Relaxed structures: AlAs0.625Sb0.375/In0.25Al0.75As on AlAs0.625Sb0.375(001)

Each layer is strained to the substrate's lattice, and an alloy is one quasirandom cell.

Bulk In0.25Al0.75As, strained in its (001) plane (12 Al, 16 As and 4 In atoms), relaxed in r2SCAN+rVV10:
32
Lattice="8.2774 0 0 0 8.2774 0 0 0 11.352" pbc="T T T"
Al 4.184 4.155 0.684
Al 8.229 4.158 0.682
Al 4.191 8.26 0.685
In 8.223 8.257 0.684
As 2.167 0.001 2.038
As 2.067 4.139 1.952
As 6.206 4.151 2.151
As 6.107 8.27 2.238
In 2.083 2.091 3.575
Al 6.192 2.087 3.581
In 2.084 6.187 3.574
Al 6.193 6.194 3.572
As 8.169 6.208 5.03
As 4.235 2.078 5.079
As 8.18 2.07 5.054
As 4.248 6.198 5.056
Al 4.18 4.152 6.411
Al 8.229 4.153 6.406
Al 4.183 8.263 6.417
Al 8.233 8.263 6.411
As 2.076 4.235 7.694
As 2.069 8.181 7.719
As 6.194 4.139 7.826
As 6.209 0 7.851
In 2.092 2.083 9.197
Al 6.192 2.084 9.203
Al 2.088 6.192 9.19
Al 6.195 6.193 9.202
As 8.271 6.109 10.531
As 8.172 2.167 10.618
As 4.154 6.207 10.616
As 4.252 2.068 10.703

A superlattice of the two layers (41 Al, 41 As, 7 In and 7 Sb atoms), relaxed in r2SCAN:
96
Lattice="8.2774 0 0 0 8.2774 0 0 0 34.5688" pbc="T T T"
Al 4.17 0.003 0.845
Al 8.244 0.024 0.798
Al 8.243 4.11 0.844
Al 4.171 4.135 0.916
As 2.049 0.019 2.155
As 6.228 0.017 2.228
As 2.044 4.118 2.224
As 6.234 4.119 2.3
Al 1.98 6.236 3.545
Al 2.058 2.038 3.615
Al 6.3 6.236 3.596
Al 6.22 2.037 3.662
As 0.012 2.027 5.028
As 4.128 2.007 5.018
As 0.015 6.26 5.034
Sb 4.126 6.243 5.081
Al 0.008 4.139 6.324
Al 4.132 3.994 6.447
Al 0.007 0.015 6.502
Al 4.133 0.12 6.621
As 2.03 0.053 7.966
As 6.249 0.052 7.957
Sb 2.028 4.104 7.991
Sb 6.25 4.104 7.979
Al 2.064 6.332 9.404
Al 6.215 6.331 9.402
Al 1.946 1.96 9.53
Al 6.332 1.961 9.528
As 0.002 2.017 11.036
Sb 4.137 2.017 11.008
Sb 0.003 6.242 11.025
Sb 4.138 6.26 11.014
Al 0.006 4.02 12.483
Al 0.006 0.102 12.575
Al 4.133 4.131 12.559
Al 4.134 0.007 12.687
As 2.051 4.1 13.922
As 6.227 4.099 13.892
As 2.031 0.033 14.021
As 6.247 0.034 13.993
Al 1.969 6.176 15.303
Al 6.31 6.174 15.257
Al 2.08 2.098 15.412
Al 6.2 2.099 15.373
As 8.258 2.179 16.727
As 8.255 6.094 16.735
As 4.163 2.081 16.808
Sb 4.164 6.201 16.782
In 8.233 0.007 18.203
Al 8.239 4.125 18.224
Al 4.182 0.099 18.285
Al 4.175 4.045 18.299
As 2.049 4.116 19.549
As 2.148 0.021 19.623
As 6.226 4.112 19.726
As 6.131 0.027 19.801
In 2.084 6.189 21.146
Al 6.194 6.195 21.123
In 2.056 2.087 21.194
Al 6.213 2.083 21.194
As 4.255 6.198 22.628
As 8.164 6.209 22.608
As 4.234 2.077 22.672
As 8.175 2.069 22.689
Al 4.182 4.156 24.006
Al 8.227 4.165 24.015
Al 4.185 8.258 24.012
Al 8.23 8.252 24.02
As 2.079 4.239 25.302
As 2.071 8.177 25.326
As 6.191 4.143 25.437
As 6.205 8.274 25.46
In 2.091 2.082 26.813
Al 6.192 2.083 26.818
Al 2.088 6.194 26.806
Al 6.193 6.195 26.819
As 8.168 2.163 28.245
As 8.268 6.113 28.152
As 4.153 6.209 28.233
As 4.253 2.065 28.328
Al 4.184 4.161 29.656
Al 8.224 4.161 29.66
Al 4.191 8.253 29.67
In 8.219 8.254 29.679
As 2.068 4.148 30.924
As 2.171 8.269 31.033
As 6.198 4.164 31.136
As 6.097 8.257 31.243
In 2.102 2.102 32.548
Al 6.179 2.096 32.556
In 2.086 6.176 32.577
Al 6.187 6.184 32.604
As 8.182 2.081 33.995
As 4.24 2.098 34.081
As 4.231 6.179 34.101
As 8.182 6.194 34.055
